Relaxed structures from a DFT study of Sn on N's site at the I2 stacking fault on (0001) in GaN (P63mc)

They can include metastable forms and reference structures, such as a clean host or a free molecule. Learned potentials proposed many of the starting structures, and made any amorphous part.

A guest at one site (Ga120N119Sn, charge -1), relaxed in r2SCAN:
240
Lattice="9.551 -5.5143 0 0 11.0286 0 -1.5918 -0.9191 25.9299" pbc="T T T"
N 4.775 -2.756 1.929
N 7.96 -2.756 1.935
N 0.001 0 1.937
N 3.185 -0.001 1.935
N 6.368 0 1.932
N 1.592 2.758 1.935
N 4.777 2.758 1.929
N 7.958 2.757 1.935
N 0 5.513 1.929
N 3.184 5.514 1.932
N 6.366 5.514 1.935
N 1.594 8.271 1.935
Ga 6.365 -3.674 2.568
Ga 1.593 -0.919 2.576
Ga 4.779 -0.921 2.573
Ga 7.96 -0.915 2.574
Ga 0.001 1.839 2.576
Ga 3.187 1.84 2.568
Ga 6.364 1.836 2.574
Ga 1.592 4.599 2.573
Ga 4.773 4.593 2.574
Ga 7.959 4.595 2.575
Ga 0.001 7.349 2.568
Ga 3.187 7.351 2.574
N 6.361 -3.672 4.507
N 1.596 -0.921 4.52
N 4.783 -0.922 4.515
N 7.959 -0.911 4.515
N 0.001 1.843 4.52
N 3.191 1.842 4.507
N 6.361 1.834 4.515
N 1.593 4.603 4.515
N 4.769 4.592 4.515
N 7.956 4.593 4.52
N 0.001 7.345 4.507
N 3.191 7.349 4.515
Ga 7.947 -2.749 5.146
Ga 3.197 0.007 5.147
Ga 7.959 2.743 5.146
Ga 1.605 2.765 5.147
Ga 6.355 5.521 5.146
Ga 1.593 8.257 5.146
Ga 4.774 -2.756 5.171
Ga 0 0 5.158
Ga 6.368 0 5.172
Ga 4.778 2.758 5.171
Ga 0 5.513 5.171
Ga 3.184 5.514 5.172
N 4.772 -2.754 7.115
N 7.934 -2.742 7.079
N 0 0 7.106
N 3.21 0.015 7.079
N 6.368 0 7.115
N 7.959 2.727 7.079
N 1.618 2.773 7.079
N 4.78 2.76 7.115
N 0 5.509 7.115
N 3.184 5.514 7.115
N 6.342 5.529 7.079
N 1.593 8.242 7.079
Ga 1.638 -0.945 7.676
Ga 0 1.891 7.676
Ga 7.914 4.569 7.676
Ga 6.366 -3.675 7.763
Ga 4.779 -0.917 7.769
Ga 7.957 -0.917 7.769
Ga 3.186 1.84 7.763
Ga 6.368 1.835 7.769
Ga 1.595 4.597 7.769
Ga 4.773 4.597 7.769
Ga 0 7.35 7.763
Ga 3.184 7.35 7.769
N 1.674 -0.966 9.585
N 0.001 1.933 9.585
N 7.878 4.548 9.585
N 6.368 -3.676 9.713
N 4.782 -0.919 9.712
N 7.957 -0.914 9.712
N 3.184 1.838 9.713
N 6.364 1.833 9.712
N 1.595 4.601 9.712
N 4.77 4.595 9.712
N 3.187 7.348 9.712
N 0 7.353 9.713
Ga 0 0 9.965
Ga 4.772 -2.755 10.363
Ga 7.961 -2.761 10.368
Ga 3.18 0.001 10.368
Ga 6.368 0 10.36
Ga 1.591 2.753 10.368
Ga 4.78 2.759 10.363
Ga 7.962 2.76 10.368
Ga 0 5.51 10.363
Ga 3.184 5.515 10.36
Ga 6.372 5.516 10.368
Ga 1.589 8.274 10.368
N 4.745 -2.739 12.32
N 7.875 -2.637 12.326
Sn 0.001 0 12.303
N 3.332 0.013 12.326
N 6.368 0 12.309
N 7.897 2.623 12.326
N 4.806 2.775 12.32
N 1.677 2.879 12.326
N 0 5.479 12.32
N 3.184 5.515 12.309
N 6.221 5.528 12.326
N 1.654 8.138 12.326
Ga 3.151 -1.819 12.965
Ga 6.295 -1.786 12.973
Ga 7.951 0.83 12.973
Ga 4.857 0.956 12.973
Ga 0 3.638 12.965
Ga 3.257 3.729 12.973
Ga 6.4 3.695 12.965
Ga 1.601 6.345 12.973
Ga 4.694 6.471 12.973
Ga 7.658 -4.422 13.1
Ga 1.894 1.093 13.1
Ga 0 8.843 13.1
N 3.172 -1.831 14.931
N 6.336 -1.826 14.942
N 4.802 0.94 14.942
N 7.965 0.886 14.942
N 0 3.663 14.931
N 3.216 3.689 14.942
N 6.379 3.683 14.931
N 1.587 6.4 14.942
N 4.749 6.455 14.942
N 7.876 -4.547 15.064
N 1.676 0.967 15.064
N 0 9.094 15.064
Ga 6.302 -3.638 15.646
Ga 1.583 -0.914 15.566
Ga 4.756 -0.897 15.575
Ga 7.95 -0.947 15.574
Ga 0 1.828 15.566
Ga 6.396 1.844 15.575
Ga 3.249 1.876 15.646
Ga 1.602 4.568 15.575
Ga 4.795 4.618 15.574
Ga 7.968 4.6 15.566
Ga 0 7.277 15.646
Ga 3.155 7.358 15.575
N 1.591 -0.919 17.538
N 4.768 -0.909 17.536
N 7.955 -0.93 17.535
N 0 1.837 17.538
N 6.38 1.84 17.535
N 1.597 4.584 17.535
N 4.783 4.605 17.535
N 7.96 4.596 17.538
N 3.172 7.354 17.535
N 6.339 -3.66 17.586
N 3.213 1.855 17.586
N 0 7.32 17.586
Ga 7.954 -4.592 18.155
Ga 3.177 -1.834 18.165
Ga 6.357 -1.825 18.183
Ga 1.597 0.922 18.155
Ga 4.792 0.922 18.183
Ga 7.954 0.903 18.183
Ga 0 3.669 18.165
Ga 3.195 3.689 18.183
Ga 6.374 3.68 18.165
Ga 1.598 6.418 18.183
Ga 4.759 6.436 18.183
Ga 0 9.185 18.155
N 7.958 -4.594 20.117
N 3.185 -1.839 20.122
N 6.366 -1.832 20.133
N 1.594 0.92 20.117
N 4.782 0.918 20.133
N 7.955 0.915 20.133
N 0 3.678 20.122
N 3.186 3.682 20.133
N 6.367 3.676 20.122
N 1.596 6.429 20.133
N 4.77 6.432 20.133
N 0 9.189 20.117
Ga 6.368 -3.676 20.748
Ga 1.59 -0.918 20.745
Ga 0 1.836 20.745
Ga 3.184 1.838 20.748
Ga 7.961 4.596 20.745
Ga 0 7.353 20.748
Ga 4.773 -0.919 20.759
Ga 7.961 -0.921 20.76
Ga 6.369 1.84 20.76
Ga 1.591 4.593 20.759
Ga 4.779 4.596 20.76
Ga 3.183 7.355 20.76
N 6.368 -3.676 22.701
N 1.591 -0.919 22.699
N 4.774 -0.919 22.708
N 7.96 -0.92 22.708
N 0 1.838 22.699
N 3.184 1.838 22.701
N 6.369 1.84 22.709
N 1.591 4.594 22.708
N 4.778 4.595 22.709
N 7.96 4.596 22.699
N 0 7.353 22.701
N 3.184 7.354 22.708
Ga 7.96 -4.596 23.333
Ga 3.181 -1.836 23.337
Ga 6.367 -1.839 23.336
Ga 1.592 0.919 23.332
Ga 4.775 0.92 23.336
Ga 7.961 0.92 23.337
Ga 0.001 3.673 23.337
Ga 3.185 3.675 23.336
Ga 6.37 3.678 23.338
Ga 1.591 6.434 23.336
Ga 4.777 6.434 23.337
Ga 0 9.191 23.333
N 7.96 -4.595 25.282
N 3.183 -1.837 25.283
N 6.367 -1.839 25.283
N 1.592 0.919 25.281
N 4.776 0.919 25.283
N 7.96 0.92 25.285
N 0.001 3.675 25.283
N 3.185 3.677 25.283
N 6.369 3.677 25.286
N 1.591 6.433 25.283
N 4.776 6.434 25.285
N 0 9.191 25.282
Ga 3.183 -3.675 25.916
Ga 6.369 -3.676 25.92
Ga -1.591 -0.918 25.921
Ga 1.592 -0.919 25.919
Ga 4.776 -0.919 25.918
Ga 0 1.838 25.919
Ga 3.184 1.838 25.916
Ga 6.367 1.838 25.92
Ga -1.591 4.594 25.916
Ga 1.592 4.595 25.918
Ga 4.776 4.595 25.92
Ga 0.001 7.353 25.92

A guest at one site (Ga120N119Sn, charge -1), relaxed in r2SCAN:
240
Lattice="9.551 -5.5143 0 0 11.0286 0 -1.5918 -0.9191 25.9299" pbc="T T T"
Ga 4.776 -2.755 -0.001
Ga 7.962 -2.758 -0.001
Ga 0.003 0.001 -0.003
Ga 7.958 2.757 -0.001
Ga 0.003 5.514 -0.001
Ga 6.366 5.514 -0.001
Ga 1.592 8.274 -0.001
N 4.777 -2.756 1.946
N 7.961 -2.758 1.946
N 0.001 0.001 1.947
N 3.185 0.001 1.946
N 6.367 0 1.944
N 1.593 2.758 1.946
N 4.775 2.757 1.943
N 7.959 2.757 1.946
N 0.002 5.514 1.946
N 3.184 5.514 1.944
N 6.367 5.514 1.946
N 1.592 8.273 1.946
Ga 6.368 -3.676 2.58
Ga 1.593 -0.918 2.582
Ga 4.777 -0.918 2.582
Ga 7.96 -0.919 2.579
Ga 0.001 1.839 2.582
Ga 3.185 1.839 2.582
Ga 6.367 1.838 2.579
Ga 1.593 4.596 2.582
Ga 4.775 4.595 2.579
Ga 7.959 4.595 2.582
Ga 0.001 7.353 2.58
Ga 3.184 7.353 2.579
N 6.369 -3.676 4.523
N 1.593 -0.92 4.528
N 4.779 -0.92 4.528
N 7.96 -0.919 4.522
N 0 1.839 4.528
N 3.186 1.839 4.527
N 6.367 1.838 4.523
N 1.593 4.599 4.528
N 4.775 4.595 4.523
N 7.957 4.594 4.528
N 0.001 7.353 4.523
N 3.184 7.353 4.522
Ga 4.777 -2.761 5.165
Ga 7.957 -2.755 5.166
Ga -0.001 -0.001 5.164
Ga 3.186 -0.001 5.164
Ga 6.372 0.002 5.165
Ga 1.593 2.76 5.164
Ga 4.78 2.759 5.166
Ga 7.959 2.753 5.165
Ga -0.003 5.517 5.165
Ga 3.188 5.517 5.165
Ga 6.364 5.516 5.165
Ga 1.593 8.268 5.166
N 4.779 -2.767 7.105
N 7.953 -2.753 7.108
N -0.005 -0.003 7.106
N 3.19 -0.003 7.106
N 6.378 0.003 7.105
N 7.958 2.748 7.105
N 1.593 2.764 7.106
N 4.783 2.761 7.108
N -0.007 5.522 7.105
N 3.192 5.522 7.105
N 6.358 5.518 7.105
N 1.593 8.264 7.108
Ga 1.593 -0.925 7.738
Ga 4.794 -0.929 7.731
Ga -0.005 1.842 7.738
Ga 3.19 1.842 7.738
Ga 1.593 4.616 7.731
Ga 7.942 4.585 7.731
Ga 6.369 -3.679 7.765
Ga 7.963 -0.918 7.765
Ga 6.367 1.836 7.765
Ga 4.773 4.596 7.765
Ga -0.001 7.355 7.765
Ga 3.186 7.355 7.765
N 6.375 -3.684 9.71
N 1.593 -0.924 9.675
N 4.818 -0.943 9.659
N 7.971 -0.921 9.71
N -0.003 1.841 9.675
N 3.189 1.841 9.675
N 6.361 1.83 9.71
N 1.593 4.644 9.659
N 4.766 4.593 9.711
N 7.918 4.572 9.659
N -0.003 7.363 9.71
N 3.188 7.363 9.71
Ga -0.042 -0.025 10.258
Ga 3.228 -0.025 10.258
Ga 1.593 2.807 10.258
Ga 4.787 -2.758 10.359
Ga 7.967 -2.761 10.362
Ga 6.374 -0.008 10.359
Ga 4.769 2.753 10.362
Ga 7.95 2.756 10.359
Ga 0.005 5.524 10.359
Ga 3.18 5.524 10.359
Ga 6.362 5.506 10.359
Ga 1.593 8.28 10.362
N -0.077 -0.044 12.168
N 3.262 -0.045 12.168
N 1.593 2.847 12.168
N 4.785 -2.759 12.304
N 7.963 -2.759 12.314
N 6.374 -0.006 12.304
N 4.773 2.756 12.314
N 7.951 2.756 12.304
N 0.003 5.523 12.304
N 3.182 5.523 12.304
N 6.362 5.508 12.304
N 1.593 8.275 12.314
Ga 1.593 0.919 12.551
Ga 7.964 -4.598 12.962
Ga 3.184 -1.832 12.962
Ga 6.368 -1.838 12.968
Ga 4.772 0.917 12.962
Ga 7.96 0.919 12.95
Ga 0.005 3.674 12.962
Ga 3.18 3.674 12.962
Ga 6.368 3.676 12.968
Ga 1.593 6.434 12.968
Ga 4.776 6.434 12.95
Ga 0.001 9.196 12.962
N 7.812 -4.589 14.92
N 3.253 -1.968 14.92
N 6.342 -1.823 14.927
Sn 1.593 0.92 14.879
N 4.924 0.925 14.92
N 7.96 0.919 14.898
N 6.394 3.692 14.927
N -0.078 3.801 14.92
N 3.264 3.802 14.92
N 1.592 6.403 14.927
N 4.776 6.434 14.898
N -0.068 9.06 14.92
Ga 6.287 -3.647 15.571
Ga 4.746 -0.901 15.575
Ga 7.894 -0.863 15.57
Ga 6.449 1.867 15.57
Ga 1.593 4.56 15.575
Ga 7.99 4.613 15.575
Ga 4.842 4.651 15.57
Ga -0.015 7.268 15.571
Ga 3.2 7.268 15.57
Ga 1.592 -1.267 15.68
Ga -0.302 2.012 15.68
Ga 3.487 2.013 15.68
N 6.347 -3.668 17.536
N 4.769 -0.915 17.542
N 7.943 -0.905 17.536
N 6.389 1.846 17.536
N 1.592 4.588 17.542
N 4.794 4.61 17.536
N 7.967 4.599 17.542
N -0.003 7.331 17.536
N 3.188 7.331 17.536
N 1.592 -1.014 17.639
N -0.082 1.886 17.638
N 3.267 1.886 17.639
Ga 1.593 0.919 18.059
Ga 7.924 -4.6 18.208
Ga 3.207 -1.866 18.208
Ga 6.363 -1.835 18.171
Ga 4.812 0.914 18.208
Ga 7.96 0.919 18.184
Ga -0.013 3.71 18.208
Ga 3.198 3.71 18.208
Ga 6.373 3.679 18.171
Ga 1.592 6.428 18.171
Ga 4.776 6.434 18.184
Ga -0.022 9.162 18.208
N 6.371 -1.84 20.131
N 1.592 0.919 20.077
N 7.96 0.919 20.139
N 6.365 3.675 20.131
N 1.592 6.438 20.131
N 4.776 6.434 20.139
N 7.943 -4.605 20.157
N 3.201 -1.848 20.157
N 4.793 0.91 20.157
N 0 3.696 20.157
N 3.185 3.696 20.157
N -0.016 9.181 20.157
Ga 1.592 -0.911 20.731
Ga 0.007 1.834 20.731
Ga 3.177 1.834 20.731
Ga 6.363 -3.673 20.773
Ga 4.785 -0.924 20.778
Ga 7.955 -0.916 20.773
Ga 6.373 1.842 20.773
Ga 1.592 4.606 20.778
Ga 4.781 4.598 20.773
Ga 7.951 4.591 20.778
Ga 0.001 7.347 20.773
Ga 3.184 7.347 20.773
N 6.365 -3.673 22.724
N 1.592 -0.917 22.698
N 4.779 -0.92 22.727
N 7.956 -0.918 22.723
N 0.002 1.837 22.698
N 3.183 1.837 22.698
N 6.371 1.841 22.723
N 1.592 4.598 22.727
N 4.78 4.597 22.723
N 7.958 4.594 22.727
N 0.002 7.349 22.724
N 3.183 7.349 22.723
Ga 7.964 -4.592 23.34
Ga 3.18 -1.836 23.34
Ga 1.592 0.919 23.332
Ga 4.773 0.922 23.34
Ga 0 3.672 23.34
Ga 3.185 3.672 23.34
Ga 0.005 9.193 23.34
Ga 6.367 -1.837 23.355
Ga 7.96 0.919 23.353
Ga 6.369 3.677 23.355
Ga 1.593 6.433 23.355
Ga 4.776 6.434 23.353
N 7.961 -4.594 25.293
N 3.182 -1.837 25.293
N 6.368 -1.838 25.302
N 1.592 0.919 25.288
N 4.775 0.921 25.292
N 7.96 0.919 25.301
N 0 3.675 25.293
N 3.185 3.675 25.292
N 6.368 3.677 25.303
N 1.593 6.434 25.302
N 4.776 6.434 25.301
N 0.002 9.192 25.293
Ga 1.593 -0.917 25.926
Ga 4.774 -0.918 25.925
Ga 0.002 1.838 25.926
Ga 3.183 1.837 25.924
Ga 1.592 4.593 25.925

A guest at one site (Ga120N119Sn, charge -1), relaxed in r2SCAN:
240
Lattice="9.551 -5.5143 0 0 11.0286 0 -1.5918 -0.9191 25.9299" pbc="T T T"
N 4.776 -2.767 1.922
N 7.952 -2.753 1.922
N -0.006 -0.004 1.912
N 3.184 -0.007 1.925
N 6.374 -0.004 1.912
N 1.587 2.76 1.925
N 4.781 2.759 1.925
N 7.967 2.761 1.922
N -0.007 5.518 1.922
N 3.184 5.521 1.912
N 6.376 5.518 1.922
N 1.593 8.262 1.922
Ga 6.368 -3.677 2.579
Ga 1.58 -0.928 2.552
Ga 4.789 -0.928 2.553
Ga 7.959 -0.92 2.579
Ga -0.013 1.831 2.552
Ga 3.184 1.837 2.557
Ga 6.382 1.831 2.552
Ga 1.592 4.61 2.553
Ga 4.777 4.61 2.552
Ga 7.96 4.595 2.579
Ga 0.001 7.352 2.579
Ga 3.184 7.351 2.579
N 6.368 -3.677 4.521
N 1.567 -0.937 4.484
N 4.802 -0.937 4.485
N 7.959 -0.919 4.524
N -0.027 1.824 4.484
N 3.184 1.837 4.501
N 6.396 1.824 4.484
N 1.59 4.626 4.485
N 4.778 4.626 4.484
N 7.961 4.595 4.524
N 0.001 7.352 4.521
N 3.184 7.351 4.524
Ga 3.184 -0.051 5.073
Ga 1.548 2.782 5.073
Ga 4.82 2.782 5.073
Ga 4.777 -2.762 5.175
Ga 7.955 -2.756 5.175
Ga 0.005 0.002 5.176
Ga 6.364 0.002 5.176
Ga 7.964 2.758 5.175
Ga -0.003 5.517 5.175
Ga 3.184 5.509 5.176
Ga 6.371 5.517 5.175
Ga 1.591 8.266 5.175
N 3.184 -0.09 6.977
N 1.515 2.801 6.977
N 4.853 2.801 6.977
N 4.773 -2.772 7.118
N 7.948 -2.748 7.118
N 0.021 0.011 7.13
N 6.348 0.011 7.13
N 7.971 2.766 7.118
N -0.014 5.518 7.118
N 3.184 5.49 7.13
N 6.382 5.519 7.118
N 1.595 8.256 7.118
Ga 3.184 1.837 7.375
Ga 6.368 -3.677 7.768
Ga 1.617 -0.926 7.775
Ga 4.751 -0.926 7.774
Ga 7.943 -0.91 7.772
Ga 0.008 1.862 7.774
Ga 6.361 1.862 7.775
Ga 1.575 4.576 7.774
Ga 4.794 4.576 7.775
Ga 7.977 4.604 7.772
Ga 3.184 7.332 7.772
Ga 0.001 7.352 7.768
N 6.368 -3.677 9.717
N 1.544 -1.059 9.731
N 4.824 -1.058 9.731
N 7.919 -0.896 9.726
Sn 3.184 1.838 9.717
N -0.144 1.865 9.731
N 6.512 1.865 9.73
N 8.001 4.618 9.726
N 1.496 4.705 9.731
N 4.872 4.706 9.73
N 3.184 7.304 9.726
N 0.001 7.351 9.717
Ga 4.78 -2.851 10.376
Ga 7.876 -2.714 10.377
Ga 0.048 0.027 10.357
Ga 6.32 0.027 10.357
Ga 8.043 2.8 10.376
Ga 3.184 5.458 10.357
Ga -0.078 5.564 10.377
Ga 6.447 5.564 10.376
Ga 1.588 8.177 10.377
Ga 3.184 -0.345 10.526
Ga 1.294 2.928 10.526
Ga 5.074 2.929 10.526
N 4.77 -2.793 12.346
N 7.932 -2.735 12.346
N 0.018 0.009 12.326
N 6.35 0.009 12.326
N 7.987 2.78 12.346
N -0.033 5.526 12.346
N 3.184 5.494 12.326
N 6.401 5.526 12.346
N 1.599 8.236 12.346
N 3.184 -0.099 12.483
N 1.507 2.805 12.483
N 4.861 2.806 12.483
Ga 7.983 -4.575 12.972
Ga 6.337 -1.829 12.972
Ga 1.6 0.923 12.98
Ga 4.768 0.923 12.98
Ga 7.936 0.94 12.972
Ga 3.184 3.667 12.98
Ga 1.586 6.401 12.972
Ga 4.782 6.401 12.972
Ga 0.031 9.2 12.972
Ga 3.184 -1.918 13.055
Ga -0.068 3.715 13.055
Ga 6.436 3.715 13.055
N 7.97 -4.587 14.936
N 6.355 -1.834 14.936
N 7.949 0.927 14.936
N 1.589 6.419 14.935
N 4.779 6.419 14.936
N 0.013 9.194 14.936
N 3.184 -1.876 14.996
N 1.591 0.918 14.954
N 4.777 0.918 14.954
N -0.032 3.694 14.996
N 3.184 3.677 14.954
N 6.4 3.694 14.996
Ga 6.368 -3.677 15.564
Ga 1.6 -0.919 15.582
Ga 4.768 -0.92 15.582
Ga 7.931 -0.904 15.593
Ga 0.004 1.844 15.582
Ga 3.184 1.837 15.577
Ga 6.364 1.844 15.582
Ga 1.589 4.588 15.582
Ga 4.779 4.588 15.582
Ga 7.988 4.611 15.593
Ga 3.184 7.319 15.593
Ga 0 7.352 15.564
N 6.368 -3.677 17.522
N 1.594 -0.92 17.536
N 4.774 -0.92 17.536
N 7.949 -0.914 17.542
N 0.001 1.839 17.536
N 3.184 1.837 17.534
N 6.367 1.839 17.536
N 1.591 4.593 17.536
N 4.777 4.593 17.536
N 7.971 4.601 17.542
N 3.184 7.339 17.542
N 0 7.352 17.522
Ga 7.961 -4.59 18.164
Ga 3.184 -1.844 18.158
Ga 6.362 -1.841 18.164
Ga 1.593 0.919 18.162
Ga 4.775 0.919 18.162
Ga 7.959 0.924 18.164
Ga -0.004 3.678 18.158
Ga 3.184 3.675 18.162
Ga 6.373 3.678 18.158
Ga 1.588 6.429 18.164
Ga 4.78 6.429 18.164
Ga 0.006 9.188 18.164
N 7.959 -4.594 20.114
N 3.184 -1.84 20.11
N 6.366 -1.84 20.113
N 1.592 0.918 20.113
N 4.776 0.918 20.112
N 7.96 0.92 20.113
N -0.001 3.676 20.11
N 3.184 3.675 20.112
N 6.37 3.676 20.11
N 1.59 6.432 20.113
N 4.778 6.432 20.113
N 0.002 9.188 20.114
Ga 6.368 -3.677 20.746
Ga 1.594 -0.92 20.744
Ga 4.774 -0.92 20.743
Ga 7.959 -0.919 20.742
Ga 0.001 1.839 20.744
Ga 3.184 1.837 20.744
Ga 6.367 1.838 20.742
Ga 1.591 4.593 20.743
Ga 4.777 4.594 20.742
Ga 7.961 4.595 20.743
Ga 0 7.352 20.746
Ga 3.184 7.351 20.742
N 6.368 -3.677 22.692
N 1.593 -0.92 22.692
N 4.775 -0.92 22.691
N 7.96 -0.919 22.689
N 0.001 1.838 22.692
N 3.184 1.837 22.692
N 6.368 1.837 22.689
N 1.592 4.594 22.691
N 4.776 4.594 22.689
N 7.961 4.595 22.691
N 0 7.352 22.692
N 3.185 7.351 22.689
Ga 7.96 -4.596 23.327
Ga 3.184 -1.84 23.327
Ga 6.368 -1.839 23.324
Ga 1.592 0.918 23.328
Ga 4.777 0.919 23.327
Ga 7.959 0.918 23.326
Ga -0.001 3.676 23.327
Ga 3.185 3.676 23.327
Ga 6.368 3.675 23.324
Ga 1.593 6.433 23.324
Ga 4.776 6.432 23.326
Ga 0.001 9.189 23.327
N 7.958 -4.595 25.272
N 3.184 -1.841 25.272
N 6.369 -1.839 25.266
N 1.592 0.918 25.274
N 4.778 0.919 25.271
N 7.96 0.918 25.269
N -0.001 3.677 25.272
N 3.186 3.677 25.271
N 6.367 3.675 25.266
N 1.593 6.434 25.266
N 4.776 6.432 25.269
N 0 9.188 25.272
Ga 6.364 -3.675 25.911
Ga 1.593 -0.922 25.911
Ga 4.779 -0.921 25.905
Ga 7.956 -0.918 25.911
Ga -0.001 1.838 25.911
Ga 3.186 1.838 25.911
Ga 6.371 1.84 25.911
Ga 1.592 4.598 25.905
Ga 4.78 4.596 25.911
Ga 7.957 4.593 25.905
Ga 0.001 7.347 25.911
Ga 3.184 7.347 25.911
